Relaxed surfaces of MoV9 (Cmmm)

Miller indices refer to the conventional cell with roughly a = 3.0 Å, b = 4.2 Å, c = 21.2 Å. A slab's termination, or an adsorbate's site, needn't be the most stable one. Unless it was free, the lattice is the bulk crystal's, which may come from another functional.

A (001) slab (MoV9), relaxed in RPBE with the first 5 atoms held:
10
Lattice="2.6528 0 0 -0.9005 2.4953 0 0 0 33.6453" pbc="T T F"
V 0 0 6.155
V 0.876 1.248 8.117
V 0 0 10.233
V 0.876 1.248 12.329
V 0 0 14.421
V 0.876 1.248 16.511
Mo 0 0 18.722
V 0.876 1.248 20.924
V 0 0 23.026
V 0.876 1.248 24.992

A (001) slab with H added as an adsorbate (HMo6V54), relaxed in RPBE with the first 30 atoms held:
61
Lattice="3.5046 4.9906 0 -6.2061 2.4953 0 0 0 33.6453" pbc="T T F"
V 0 0 6.155
V -3.553 2.495 6.155
V -0.9 2.495 6.155
V 1.752 2.495 6.155
V -1.801 4.991 6.155
V 0.852 4.991 6.155
V -1.777 1.248 8.117
V 0.876 1.248 8.117
V -2.677 3.743 8.117
V -0.024 3.743 8.117
V 2.628 3.743 8.117
V -0.925 6.238 8.117
V 0 0 10.233
V -3.553 2.495 10.233
V -0.9 2.495 10.233
V 1.752 2.495 10.233
V -1.801 4.991 10.233
V 0.852 4.991 10.233
V -1.777 1.248 12.329
V 0.876 1.248 12.329
V -2.677 3.743 12.329
V -0.024 3.743 12.329
V 2.628 3.743 12.329
V -0.925 6.238 12.329
V 0 0 14.421
V -3.553 2.495 14.421
V -0.9 2.495 14.421
V 1.752 2.495 14.421
V -1.801 4.991 14.421
V 0.852 4.991 14.421
V -1.776 1.247 16.509
V 0.876 1.248 16.509
V -2.676 3.742 16.506
V -0.024 3.743 16.507
V 2.628 3.742 16.509
V -0.925 6.239 16.508
Mo -3.552 2.494 18.72
Mo -0.901 2.495 18.723
Mo -4.452 4.989 18.72
Mo -1.799 4.989 18.721
Mo 0.852 4.991 18.721
Mo -2.7 7.484 18.723
V -1.775 1.247 20.928
V -5.328 3.738 20.921
V -2.676 3.742 20.929
V -0.021 3.739 20.925
V -3.575 6.238 20.924
V -0.92 6.233 20.927
V -3.556 2.499 23.035
V -0.893 2.485 23.024
V -4.45 4.984 22.998
V -1.8 4.985 23.039
V 0.866 4.982 23.024
V -2.692 7.48 23.028
V -1.746 1.242 24.998
V 0.857 1.233 25.04
V -0.01 3.707 24.98
V -2.697 3.777 24.997
V -0.894 6.193 24.979
V -3.564 6.256 25.035
H -0.463 0.322 26.087

A (001) slab with H added as an adsorbate (HMo6V54), relaxed in RPBE with the first 30 atoms held:
61
Lattice="3.5046 4.9906 0 -6.2061 2.4953 0 0 0 33.6453" pbc="T T F"
V -1.777 1.248 6.15
V 0.876 1.248 6.15
V -2.677 3.743 6.15
V -0.024 3.743 6.15
V 2.628 3.743 6.15
V -0.925 6.238 6.15
V 0 0 8.116
V -3.553 2.495 8.116
V -0.9 2.495 8.116
V 1.752 2.495 8.116
V -1.801 4.991 8.116
V 0.852 4.991 8.116
V -1.777 1.248 10.216
V 0.876 1.248 10.216
V -2.677 3.743 10.216
V -0.024 3.743 10.216
V 2.628 3.743 10.216
V -0.925 6.238 10.216
Mo 0 0 12.428
Mo -3.553 2.495 12.428
Mo -0.9 2.495 12.428
Mo 1.752 2.495 12.428
Mo -1.801 4.991 12.428
Mo 0.852 4.991 12.428
V -1.777 1.248 14.64
V 0.876 1.248 14.64
V -2.677 3.743 14.64
V -0.024 3.743 14.64
V 2.628 3.743 14.64
V -0.925 6.238 14.64
V 0 0 16.724
V -3.553 2.495 16.724
V -0.901 2.495 16.723
V 1.752 2.494 16.723
V -1.801 4.99 16.725
V 0.852 4.99 16.723
V -1.776 1.245 18.812
V 0.873 1.248 18.818
V -2.675 3.741 18.811
V -0.023 3.741 18.815
V 2.627 3.743 18.813
V -0.924 6.235 18.819
V -3.555 2.49 20.886
V -0.904 2.495 20.895
V -4.452 4.989 20.889
V -1.802 4.994 20.89
V 0.852 4.988 20.892
V 3.5 4.991 20.892
V -1.785 1.254 23.018
V -5.327 3.734 23.006
V -2.679 3.739 22.974
V -0.028 3.74 23.02
V -3.565 6.232 23.006
V -0.92 6.236 23.01
V -6.176 2.49 24.973
V -3.578 2.486 25.019
V -0.93 2.537 24.97
V 0.877 4.948 24.952
V -4.441 4.957 24.953
V -1.79 5.01 25.012
H -1.391 6.562 26.065

A (001) slab with H added as an adsorbate (HMo6V54), relaxed in RPBE with the first 30 atoms held:
61
Lattice="3.5046 4.9906 0 -6.2061 2.4953 0 0 0 33.6453" pbc="T T F"
V 0 0 6.155
V -3.553 2.495 6.155
V -0.9 2.495 6.155
V 1.752 2.495 6.155
V -1.801 4.991 6.155
V 0.852 4.991 6.155
V -1.777 1.248 8.117
V 0.876 1.248 8.117
V -2.677 3.743 8.117
V -0.024 3.743 8.117
V 2.628 3.743 8.117
V -0.925 6.238 8.117
V 0 0 10.233
V -3.553 2.495 10.233
V -0.9 2.495 10.233
V 1.752 2.495 10.233
V -1.801 4.991 10.233
V 0.852 4.991 10.233
V -1.777 1.248 12.329
V 0.876 1.248 12.329
V -2.677 3.743 12.329
V -0.024 3.743 12.329
V 2.628 3.743 12.329
V -0.925 6.238 12.329
V 0 0 14.421
V -3.553 2.495 14.421
V -0.9 2.495 14.421
V 1.752 2.495 14.421
V -1.801 4.991 14.421
V 0.852 4.991 14.421
V -1.776 1.247 16.508
V 0.877 1.248 16.509
V -2.677 3.742 16.506
V -0.024 3.744 16.506
V 2.628 3.742 16.509
V -0.925 6.239 16.508
Mo 0 0 18.722
Mo -3.552 2.494 18.721
Mo -0.902 2.497 18.72
Mo 1.752 2.495 18.719
Mo -1.799 4.989 18.72
Mo 0.85 4.992 18.721
V 0.875 1.247 20.916
V -1.779 1.251 20.931
V -2.676 3.743 20.928
V -0.025 3.743 20.928
V -3.576 6.239 20.916
V -0.922 6.235 20.931
V 0 0 23.015
V -3.564 2.495 23.036
V -0.899 2.487 23.043
V 1.752 2.495 22.974
V -1.803 4.998 23.043
V 0.863 4.991 23.036
V -1.747 1.229 25.013
V 0.878 1.254 25.022
V 0.006 3.714 24.982
V -2.708 3.772 24.982
V -3.58 6.232 25.022
V -0.954 6.256 25.013
H 0 0 26.108

A (001) slab with OH added as an adsorbate (HMo6OV54), relaxed in RPBE with the first 30 atoms held:
62
Lattice="3.5046 4.9906 0 -6.2061 2.4953 0 0 0 33.6453" pbc="T T F"
V 0 0 6.155
V -3.553 2.495 6.155
V -0.9 2.495 6.155
V 1.752 2.495 6.155
V -1.801 4.991 6.155
V 0.852 4.991 6.155
V -1.777 1.248 8.117
V 0.876 1.248 8.117
V -2.677 3.743 8.117
V -0.024 3.743 8.117
V 2.628 3.743 8.117
V -0.925 6.238 8.117
V 0 0 10.233
V -3.553 2.495 10.233
V -0.9 2.495 10.233
V 1.752 2.495 10.233
V -1.801 4.991 10.233
V 0.852 4.991 10.233
V -1.777 1.248 12.329
V 0.876 1.248 12.329
V -2.677 3.743 12.329
V -0.024 3.743 12.329
V 2.628 3.743 12.329
V -0.925 6.238 12.329
V 0 0 14.421
V -3.553 2.495 14.421
V -0.9 2.495 14.421
V 1.752 2.495 14.421
V -1.801 4.991 14.421
V 0.852 4.991 14.421
V -1.777 1.248 16.509
V 0.876 1.248 16.508
V -2.677 3.743 16.508
V -0.024 3.743 16.506
V 2.627 3.744 16.507
V -0.925 6.238 16.509
Mo 0 0.001 18.719
Mo -3.554 2.496 18.723
Mo -0.9 2.495 18.721
Mo 1.75 2.497 18.721
Mo -1.801 4.991 18.718
Mo 0.853 4.99 18.72
V -1.775 1.247 20.924
V 0.874 1.25 20.93
V -2.682 3.743 20.921
V -0.027 3.744 20.933
V 2.629 3.744 20.926
V -0.922 6.241 20.924
V -6.204 2.495 23.025
V -3.554 2.499 23.026
V -0.914 2.504 23.031
V 1.747 2.501 23.03
V -1.8 4.988 22.982
V 0.844 5.001 23.034
V 2.627 3.752 24.949
V -1.721 1.24 24.987
V 0.83 1.265 25.041
V -0.068 3.757 25.005
V -0.965 6.205 25.05
V -2.663 3.792 25.059
O -3.914 2.746 26.322
H -3.944 2.756 27.293

A (001) slab with OH added as an adsorbate (HMo6OV54), relaxed in RPBE with the first 30 atoms held:
62
Lattice="3.5046 4.9906 0 -6.2061 2.4953 0 0 0 33.6453" pbc="T T F"
V 0 0 6.155
V -3.553 2.495 6.155
V -0.9 2.495 6.155
V 1.752 2.495 6.155
V -1.801 4.991 6.155
V 0.852 4.991 6.155
V -1.777 1.248 8.117
V 0.876 1.248 8.117
V -2.677 3.743 8.117
V -0.024 3.743 8.117
V 2.628 3.743 8.117
V -0.925 6.238 8.117
V 0 0 10.233
V -3.553 2.495 10.233
V -0.9 2.495 10.233
V 1.752 2.495 10.233
V -1.801 4.991 10.233
V 0.852 4.991 10.233
V -1.777 1.248 12.329
V 0.876 1.248 12.329
V -2.677 3.743 12.329
V -0.024 3.743 12.329
V 2.628 3.743 12.329
V -0.925 6.238 12.329
V 0 0 14.421
V -3.553 2.495 14.421
V -0.9 2.495 14.421
V 1.752 2.495 14.421
V -1.801 4.991 14.421
V 0.852 4.991 14.421
V -1.777 1.248 16.506
V 0.876 1.248 16.507
V -2.676 3.742 16.505
V -0.025 3.743 16.505
V 2.628 3.742 16.507
V -0.925 6.238 16.506
Mo 0 0 18.718
Mo -3.553 2.494 18.718
Mo -0.903 2.497 18.718
Mo 1.752 2.495 18.715
Mo -1.798 4.989 18.718
Mo 0.851 4.992 18.718
V -1.78 1.249 20.926
V 0.871 1.247 20.915
V -2.677 3.741 20.928
V -0.025 3.745 20.928
V -3.573 6.239 20.915
V -0.922 6.237 20.926
V 0 0 23.005
V -3.563 2.499 23.03
V -0.899 2.491 23.035
V 1.752 2.495 22.959
V -1.802 4.995 23.035
V 0.861 4.987 23.03
V -1.811 1.236 25.022
V 0.915 1.307 25.033
V -2.701 3.735 24.977
V -0.001 3.751 24.977
V -3.617 6.179 25.033
V -0.89 6.25 25.022
O 0 0 26.307
H 0 0 27.279
